Relaxed structures: Cmce Bi2TeO6(110) on I-4 InPS4(100)

1 cell of Bi2TeO6(110) on 1 of InPS4(100), with [001] along [010]; the film is strained by +4.9% and +4.5% in the plane and −3.7% along its normal. The learned potential PET-MAD placed the film on the substrate, for up to three pairs of terminations. DFT then relaxed up to 6 Å on each side of the interface, with the rest of the substrate held and the rest of the film rigid, and the same atoms of each slab alone.

The interface (16 Bi, 7 In, 48 O, 7 P, 28 S and 8 Te atoms), relaxed in r2SCAN+rVV10:
114
Lattice="5.6373 0 0 0 9.0581 0 0 0 53.76" pbc="T T F"
S 3.793 7.943 6.889
S 1.341 5.667 7.044
P 2.586 6.724 8.046
In 5.181 8.206 8.892
S 4.073 5.721 9.203
S 1.815 7.907 9.601
S 1.068 3.353 9.704
S 4.233 1.204 9.964
P 5.627 2.244 11.045
In 2.818 4.534 11.047
S 1.331 1.145 12.12
S 4.546 3.345 12.4
S 3.909 7.874 12.521
S 1.47 5.713 12.779
In 0 0 13.87
P 2.819 6.794 13.87
S 4.167 5.713 14.961
S 1.728 7.874 15.218
S 1.091 3.345 15.34
S 4.289 1.184 15.598
P 0 2.265 16.689
In 2.819 4.529 16.689
S 1.349 1.184 17.779
S 4.546 3.345 18.037
S 3.909 7.874 18.159
S 1.47 5.713 18.416
In 0 0 19.507
P 2.819 6.794 19.507
S 4.167 5.713 20.598
S 1.723 7.873 20.864
S 1.105 3.389 20.996
S 4.312 1.216 21.233
P 0.044 2.268 22.343
In 2.861 4.506 22.35
S 1.344 1.179 23.461
S 4.067 7.677 23.569
S 4.571 3.319 23.714
S 1.629 5.515 24.283
P 2.958 6.852 25.081
In 5.477 9.033 25.111
S 4.622 6.203 26.214
S 1.981 8.202 26.206
O 5.106 1.105 26.745
O 2.891 3.38 27.632
Bi 0.85 3.66 27.588
O 4.414 6.045 27.775
Te 3.543 1.194 27.976
O 1.524 5.615 28.075
O 3.941 8.632 28.922
Bi 0.476 7.442 28.954
O 1.441 1.202 29.098
O 4.545 2.221 29.284
Bi 3.117 4.922 29.509
O 0.936 3.754 29.825
O 4.814 6.566 30.434
Te 0.496 1.986 30.523
O 1.955 6.623 30.464
O 0.073 0.276 31.223
Bi 3.49 8.228 31.234
O 2.179 2.013 31.585
O 5 2.916 31.808
Bi 0.625 5.788 32.204
O 2.932 4.66 32.353
O 4.753 7.417 32.946
Te 3.327 2.876 32.953
O 1.903 7.399 32.952
O 3.724 1.094 33.548
Bi 0.426 9.048 33.719
O 1.722 2.827 34.133
O 4.544 3.803 34.224
Bi 3.238 6.638 34.647
O 0.896 5.534 34.815
Te 0.506 3.746 35.408
O 1.932 8.273 35.417
O 4.724 8.288 35.408
O 0.119 1.961 36.001
Bi 3.42 0.864 36.173
O 2.107 3.684 36.592
O 4.93 4.672 36.683
Bi 0.593 7.499 37.105
O 2.932 6.392 37.265
O 1.903 0.073 37.864
O 4.753 0.09 37.857
Te 3.327 4.608 37.865
O 3.724 2.826 38.46
Bi 0.426 1.722 38.631
O 1.722 4.559 39.045
O 4.544 5.535 39.136
Bi 3.238 8.37 39.559
O 0.896 7.266 39.727
O 1.932 0.947 40.329
O 4.724 0.962 40.32
Te 0.506 5.479 40.32
O 0.119 3.693 40.913
Bi 3.45 2.561 41.108
O 2.131 5.432 41.554
O 4.999 6.353 41.735
Bi 0.624 0.17 42.074
O 2.869 8.063 42.092
O 1.93 1.782 42.845
Te 3.327 6.382 42.776
O 4.697 1.782 42.889
O 3.729 4.658 43.51
Bi 0.468 3.478 43.769
O 1.915 6.265 44.173
O 4.359 7.365 44.19
O 0.948 8.808 44.357
Bi 3.241 1.229 44.529
Te 0.439 7.148 45.122
O 2.053 2.916 45.226
O 4.686 2.815 45.334
O 5.632 5.295 45.419
Bi 3.483 4.499 45.723
O 0.569 7.606 46.848

The strained slab of Cmce Bi2TeO6(110) alone (16 Bi, 48 O and 8 Te atoms), relaxed in r2SCAN+rVV10:
72
Lattice="5.6373 0 0 0 9.0581 0 0 0 33.6" pbc="T T F"
O 3.327 0.749 6.629
Bi 0.662 3.839 7.744
O 2.815 3.052 8.062
O 1.864 5.527 8.118
O 4.871 5.421 8.231
Te 3.247 1.21 8.348
Bi 0.428 7.122 8.909
O 3.754 8.615 9.097
O 1.537 1.002 9.278
O 4.748 2.075 9.262
Bi 3.287 4.871 9.683
O 0.895 3.69 9.953
O 1.86 6.584 10.556
O 4.739 6.59 10.602
Te 0.494 1.971 10.68
O 0.055 0.294 11.361
Bi 3.43 8.186 11.367
O 2.177 2.004 11.703
O 4.925 2.911 11.889
Bi 0.611 5.804 12.33
O 2.921 4.652 12.513
Te 3.315 2.868 13.114
O 1.892 7.392 13.112
O 4.742 7.409 13.106
O 3.712 1.086 13.709
Bi 0.414 9.04 13.88
O 1.71 2.819 14.294
O 4.532 3.795 14.384
Bi 3.226 6.63 14.808
O 0.885 5.526 14.976
Te 0.495 3.738 15.569
O 1.92 8.265 15.578
O 4.712 8.28 15.569
O 0.108 1.953 16.162
Bi 3.408 0.856 16.334
O 2.096 3.676 16.752
O 4.919 4.664 16.844
Bi 0.582 7.491 17.266
O 2.921 6.384 17.425
O 1.892 0.066 18.024
O 4.742 0.083 18.018
Te 3.315 4.601 18.026
O 3.712 2.818 18.62
Bi 0.414 1.714 18.791
O 1.71 4.551 19.206
O 4.532 5.527 19.296
Bi 3.226 8.362 19.72
O 0.885 7.258 19.888
O 1.92 0.939 20.49
O 4.712 0.954 20.48
Te 0.495 5.471 20.481
O 0.108 3.685 21.074
Bi 3.438 2.553 21.268
O 2.119 5.424 21.715
O 4.988 6.345 21.896
Bi 0.612 0.162 22.235
O 2.858 8.055 22.253
Te 3.315 6.374 22.936
O 1.919 1.774 23.006
O 4.686 1.774 23.05
O 3.718 4.65 23.671
Bi 0.456 3.47 23.93
O 1.903 6.257 24.334
O 4.347 7.358 24.351
O 0.937 8.8 24.517
Bi 3.23 1.221 24.689
Te 0.428 7.141 25.282
O 2.041 2.908 25.386
O 4.675 2.807 25.495
O 5.621 5.287 25.58
Bi 3.472 4.491 25.884
O 0.558 7.598 27.009

The interface (16 Bi, 7 In, 48 O, 7 P, 28 S and 8 Te atoms), relaxed in r2SCAN+rVV10:
114
Lattice="5.6373 0 0 0 9.0581 0 0 0 53.76" pbc="T T F"
S 3.793 7.943 6.64
S 1.341 5.667 6.794
P 2.586 6.724 7.797
In 5.181 8.206 8.642
S 4.073 5.721 8.953
S 1.815 7.907 9.351
S 1.068 3.353 9.455
S 4.233 1.204 9.714
P 5.627 2.244 10.795
In 2.818 4.534 10.797
S 1.331 1.145 11.87
S 4.546 3.345 12.15
S 3.909 7.874 12.272
S 1.47 5.713 12.53
In 0 0 13.62
P 2.819 6.794 13.62
S 4.167 5.713 14.711
S 1.728 7.874 14.969
S 1.091 3.345 15.09
S 4.289 1.184 15.348
P 0 2.265 16.439
In 2.819 4.529 16.439
S 1.349 1.184 17.53
S 4.546 3.345 17.788
S 3.909 7.874 17.909
S 1.47 5.713 18.167
In 0 0 19.258
P 2.819 6.794 19.258
S 4.167 5.713 20.348
S 1.72 7.874 20.61
S 1.111 3.291 20.761
S 4.302 1.198 20.998
P 0.007 2.249 22.14
In 2.833 4.497 22.069
S 1.291 1.216 23.348
S 4.058 7.893 23.307
S 4.545 3.361 23.465
S 1.519 5.736 23.782
P 2.958 6.882 24.681
In 5.525 8.957 25
S 4.385 5.877 25.82
S 1.967 8.015 26.051
O 5.101 0.399 26.933
O 3.711 5.537 27.186
Bi 1.27 5.156 27.958
Te 4.22 8.232 28.188
O 2.467 3.503 28.343
O 5.48 3.504 28.283
Bi 1.164 1.88 29.028
O 3.542 0.623 29.104
O 2.529 6.869 29.39
O 0.099 8.026 29.381
Bi 4.069 4.055 29.882
O 0.625 5.313 30.083
O 5.389 2.449 30.713
O 2.548 2.451 30.748
Te 1.207 7.022 30.754
Bi 3.824 0.793 31.497
O 1.631 8.715 31.453
O 5.174 7.028 31.858
O 2.368 6.068 32.019
Bi 1.057 3.218 32.472
O 4.386 4.335 32.609
O 2.565 1.578 33.202
O 5.415 1.595 33.209
Te 3.992 6.119 33.21
O 3.595 7.901 33.805
Bi 1.255 9.005 33.976
O 5.596 6.168 34.39
O 2.774 5.192 34.48
Bi 4.08 2.357 34.904
O 0.784 3.461 35.072
O 2.595 0.707 35.665
O 5.386 0.722 35.674
Te 1.174 5.248 35.665
O 1.562 7.034 36.258
Bi 3.899 8.131 36.43
O 5.211 5.311 36.848
O 2.388 4.323 36.94
Bi 1.088 1.496 37.362
O 4.386 2.603 37.521
Te 3.992 4.386 38.122
O 2.565 8.904 38.114
O 5.415 8.921 38.121
O 3.595 6.168 38.717
Bi 1.255 7.273 38.888
O 5.596 4.435 39.302
O 2.774 3.46 39.392
Bi 4.08 0.625 39.816
O 0.784 1.729 39.984
Te 1.174 3.516 40.577
O 2.595 8.033 40.577
O 5.386 8.048 40.586
O 1.562 5.302 41.17
Bi 3.862 6.44 41.365
O 5.21 3.567 41.829
O 2.329 2.637 41.973
O 4.46 0.928 42.334
Bi 1.052 8.822 42.329
Te 3.993 2.606 43.026
O 2.611 7.208 43.144
O 5.376 7.223 43.103
O 3.569 4.322 43.769
Bi 1.198 5.515 44.023
O 2.925 1.599 44.393
O 5.362 2.708 44.476
O 0.703 0.173 44.613
Bi 4.059 7.76 44.801
Te 1.244 1.826 45.374
O 5.251 6.063 45.486
O 2.612 6.165 45.595
O 1.673 3.678 45.668
Bi 3.818 4.477 45.975
O 1.251 1.334 47.102

The strained slab of Cmce Bi2TeO6(110) alone (16 Bi, 48 O and 8 Te atoms), relaxed in r2SCAN+rVV10:
72
Lattice="5.6373 0 0 0 9.0581 0 0 0 33.6" pbc="T T F"
O 3.995 8.255 6.63
Bi 1.007 5.158 7.743
O 5.442 3.472 8.118
O 4.493 5.948 8.062
O 2.435 3.577 8.232
Te 4.062 7.791 8.349
Bi 1.241 1.876 8.909
O 3.552 0.384 9.097
O 2.558 6.925 9.258
O 0.132 8 9.282
Bi 4.021 4.126 9.684
O 0.776 5.309 9.951
O 2.569 2.406 10.601
O 5.447 2.416 10.558
Te 1.177 7.027 10.68
Bi 3.88 0.811 11.367
O 1.619 8.704 11.361
O 5.133 6.992 11.703
O 2.385 6.087 11.886
Bi 1.062 3.193 12.331
O 4.389 4.345 12.513
O 2.567 1.588 13.106
O 5.418 1.605 13.112
Te 3.994 6.128 13.113
O 3.597 7.91 13.708
Bi 1.258 9.015 13.879
O 5.599 6.177 14.293
O 2.777 5.202 14.384
Bi 4.083 2.366 14.807
O 0.787 3.47 14.975
O 2.597 0.717 15.568
O 5.389 0.732 15.578
Te 1.177 5.258 15.568
O 1.564 7.043 16.161
Bi 3.901 8.14 16.334
O 2.391 4.332 16.843
O 5.213 5.321 16.752
Bi 1.091 1.505 17.266
O 4.389 2.613 17.425
Te 3.994 4.396 18.025
O 2.567 8.914 18.017
O 5.418 8.931 18.024
O 3.597 6.178 18.62
Bi 1.258 7.283 18.791
O 5.599 4.445 19.205
O 2.777 3.47 19.296
Bi 4.083 0.634 19.719
O 0.787 1.738 19.887
Te 1.177 3.526 20.48
O 2.597 8.043 20.48
O 5.389 8.057 20.489
O 1.564 5.311 21.073
Bi 3.865 6.449 21.268
O 5.213 3.576 21.733
O 2.332 2.647 21.877
O 4.463 0.938 22.237
Bi 1.055 8.832 22.233
Te 3.996 2.615 22.929
O 2.613 7.217 23.048
O 5.379 7.233 23.007
O 3.572 4.331 23.672
Bi 1.2 5.524 23.926
O 2.928 1.609 24.296
O 5.365 2.718 24.379
O 0.706 0.183 24.516
Bi 4.062 7.77 24.704
Te 1.247 1.835 25.277
O 5.254 6.073 25.39
O 2.615 6.174 25.498
O 1.676 3.687 25.572
Bi 3.821 4.487 25.879
O 1.254 1.344 27.005

The interface (16 Bi, 7 In, 48 O, 7 P, 28 S and 8 Te atoms), relaxed in r2SCAN+rVV10:
114
Lattice="5.6373 0 0 0 9.0581 0 0 0 53.76" pbc="T T F"
S 3.793 7.943 6.663
S 1.341 5.667 6.818
P 2.586 6.724 7.82
In 5.181 8.206 8.665
S 4.073 5.721 8.976
S 1.815 7.907 9.375
S 1.068 3.353 9.478
S 4.233 1.204 9.738
P 5.627 2.244 10.819
In 2.818 4.534 10.821
S 1.331 1.145 11.894
S 4.546 3.345 12.174
S 3.909 7.874 12.295
S 1.47 5.713 12.553
In 0 0 13.644
P 2.819 6.794 13.644
S 4.167 5.713 14.735
S 1.728 7.874 14.992
S 1.091 3.345 15.114
S 4.289 1.184 15.372
P 0 2.265 16.463
In 2.819 4.529 16.463
S 1.349 1.184 17.553
S 4.546 3.345 17.811
S 3.909 7.874 17.933
S 1.47 5.713 18.19
In 0 0 19.281
P 2.819 6.794 19.281
S 4.167 5.713 20.372
S 1.726 7.873 20.641
S 1.16 3.306 20.789
S 4.323 1.206 21.024
P 0.062 2.227 22.149
In 2.842 4.535 22.127
S 4.234 7.657 23.292
S 1.313 1.17 23.353
S 4.632 3.413 23.449
S 1.629 5.599 24.064
P 3.084 6.843 24.747
In 0.052 8.691 25.045
S 2.387 8.398 25.895
S 4.317 5.767 26.04
O 5.471 6.845 26.26
O 5.202 0.654 26.788
Bi 3.819 2.527 26.789
O 5.15 3.542 28.027
O 2.46 3.718 28.02
Te 4.184 8.492 28.265
O 3.401 1.164 28.497
Bi 1.15 2.407 29.176
Bi 3.908 4.707 29.488
O 2.714 7.817 29.518
O 0.03 8.844 29.453
O 0.691 6.113 30.297
O 2.635 3.322 30.625
O 5.401 3.45 30.639
Te 1.219 7.842 30.754
O 1.629 0.545 31.381
Bi 3.857 1.723 31.672
O 5.186 8.011 31.905
O 2.385 7.017 32.089
Bi 0.876 4.42 32.302
O 4.41 5.309 32.587
O 2.589 2.553 33.18
O 5.439 2.57 33.186
Te 4.016 7.093 33.187
O 3.619 8.875 33.782
Bi 1.279 0.921 33.953
O 5.62 7.142 34.367
O 2.798 6.167 34.458
Bi 4.104 3.331 34.882
O 0.808 4.435 35.05
O 2.618 1.682 35.642
Te 1.198 6.223 35.643
O 5.41 1.696 35.652
O 1.585 8.008 36.236
Bi 3.923 0.047 36.408
O 5.235 6.285 36.826
O 2.412 5.297 36.917
Bi 1.112 2.47 37.34
O 4.41 3.577 37.499
O 2.589 0.82 38.092
O 5.439 0.837 38.098
Te 4.016 5.361 38.099
O 3.619 7.143 38.694
Bi 1.279 8.247 38.865
O 5.62 5.41 39.279
O 2.798 4.434 39.37
Bi 4.104 1.599 39.793
O 0.808 2.703 39.961
Te 1.198 4.491 40.554
O 2.618 9.007 40.554
O 5.41 9.022 40.563
O 1.585 6.276 41.148
Bi 3.74 7.201 41.454
O 5.22 4.566 41.72
O 2.374 3.552 41.85
Bi 1.053 0.707 42.132
O 4.445 1.99 42.473
Te 3.991 3.757 43.006
O 2.566 8.136 43.094
O 5.377 8.223 43.095
O 3.485 5.499 43.462
O 2.811 2.807 44.375
O 5.489 3.874 44.362
Bi 1.175 6.719 44.368
Bi 4.005 0.09 44.523
O 0.563 1.363 45.106
Te 1.3 3.177 45.473
O 5.316 7.87 45.746
O 2.365 8.029 45.753
O 1.589 4.929 45.971
Bi 0.999 0.092 46.857
O 1.801 2.35 47.075

The strained slab of Cmce Bi2TeO6(110) alone (16 Bi, 48 O and 8 Te atoms), relaxed in r2SCAN+rVV10:
72
Lattice="5.6373 0 0 0 9.0581 0 0 0 33.6" pbc="T T F"
O 4.582 0.088 6.63
Bi 3.801 2.371 6.858
O 4.378 6.594 7.728
O 5.165 3.504 7.939
O 2.476 3.651 7.949
Te 4.103 8.341 8.23
O 3.399 1.092 8.624
Bi 1.161 2.375 9.177
Bi 3.965 4.823 9.31
O 2.658 7.657 9.342
O 0.01 8.681 9.283
O 0.676 6.03 10.235
O 2.535 3.304 10.593
O 5.378 3.398 10.587
Te 1.157 7.771 10.678
O 1.588 0.479 11.203
Bi 3.857 1.771 11.547
O 5.157 7.965 11.807
O 2.38 6.992 11.976
Bi 0.913 4.34 12.223
O 4.394 5.262 12.517
O 2.573 2.505 13.11
O 5.423 2.522 13.117
Te 3.999 7.046 13.118
O 3.603 8.828 13.713
Bi 1.263 0.874 13.884
O 5.604 7.095 14.298
O 2.782 6.119 14.388
Bi 4.088 3.284 14.812
O 0.792 4.388 14.98
O 2.602 1.634 15.573
O 5.394 1.649 15.582
Te 1.182 6.176 15.573
O 1.569 7.961 16.166
Bi 3.907 0 16.338
O 2.396 5.25 16.848
O 5.219 6.238 16.756
Bi 1.096 2.423 17.27
O 4.394 3.53 17.429
O 2.573 0.773 18.022
O 5.423 0.79 18.029
Te 3.999 5.314 18.03
O 3.603 7.096 18.625
Bi 1.263 8.2 18.796
O 5.604 5.362 19.21
O 2.782 4.387 19.3
Bi 4.088 1.552 19.724
O 0.792 2.656 19.892
Te 1.182 4.443 20.485
O 2.602 8.96 20.485
O 5.394 8.975 20.494
O 1.569 6.229 21.078
Bi 3.724 7.154 21.384
O 5.204 4.519 21.65
O 2.358 3.505 21.78
Bi 1.037 0.66 22.063
O 4.429 1.943 22.404
Te 3.975 3.71 22.937
O 2.55 8.088 23.025
O 5.361 8.176 23.025
O 3.469 5.452 23.392
O 2.795 2.76 24.305
O 5.473 3.827 24.292
Bi 1.159 6.672 24.298
Bi 3.99 0.043 24.454
O 0.547 1.316 25.037
Te 1.284 3.13 25.403
O 5.3 7.823 25.677
O 2.349 7.982 25.683
O 1.573 4.882 25.902
Bi 0.983 0.045 26.788
O 1.785 2.303 27.006
